SrZnGaN (P4/nmm)

SrZnGaN was modelled from SrCuGaN (P4/nmm; itself a constructed crystal) by replacing Cu by Zn.

Method
The geometry is from r2SCAN (our DFT code, 500 eV cutoff) under symmetry constraints. Values from PBEsol (our DFT code) and the machine-learned potential PET-MAD-S 1.6 follow a separate relaxation.

Computing times, on virtual CPUs of a shared AMD EPYC server
Method | k-points | One run
r2SCAN (our DFT code) | 11×11×4 | 58 s on 1 CPU
PBEsol (our DFT code) | 11×11×4 | 42 s on 1 CPU
v2-sregTM (VASP) | 11×11×4 | not given
SCAN (VASP) | 11×11×4 | not given
HSE06 (our DFT code) | 9×9×3 | 66 s on 4 CPUs
HISS+SOC (our DFT code) | 9×9×3 | 1.9 min on 16 CPUs
PET-MAD-S 1.6 | n/a | under 1 s on 1 CPU
One run is the wall time to compute the 8-atom cell from scratch, at fixed geometry with those k-points, plus any analysis of its bands, orbitals and charges, which differs between methods.

In a related crystal, the density of states at E_F still moved on a denser k-mesh. The resistivity is only the part that phonons cause in a perfect, ordered crystal, by the Boltzmann equation with harmonic phonons and no thermal expansion. In tests, half of 74 compounds measured 1.1 to 2 times r2SCAN's value, or 1.2 to 2.1 times PBEsol's, in part from their defects. A quarter measured more, carbides often several times as much, and a few about a third less than was computed. The mean over directions is the inverse of the mean conductivity, and is near a polycrystal's value. The density of states is a broadened average over interpolated bands, and can be 20% or more from the value at the Fermi level itself.

Properties
Property | r2SCAN | PBEsol | PET-MAD-S 1.6
Formation energy (eV/atom) | −0.527 | −0.469 | −0.554
Volume per atom (Å³) | 18.18 | 17.76 | 18.13
Resistivity from phonons at 300 K (mean over directions), in μΩ cm | 15.9 | 14.7 | n/a
Bulk modulus (GPa) | n/a | 72 | 71
Density of states at E_F (states/eV per atom) | 0.26 | 0.26 | n/a
Highest phonon at Γ (cm⁻¹) | n/a | 721 | 736

It has no band gap in r2SCAN. It has none in HSE06 or HISS+SOC either.

Stability
At 0 K, r2SCAN finds no imaginary vibration in a supercell of 256 atoms.

Structure
Tetragonal, P4/nmm (No. 129, origin choice 1), with a = 3.882 Å, c = 9.650 Å
N 2c (0, 1/2, 0.367)
Zn 2a (0, 0, 0)
Ga 2c (0, 1/2, 0.178)
Sr 2c (1/2, 0, 0.371)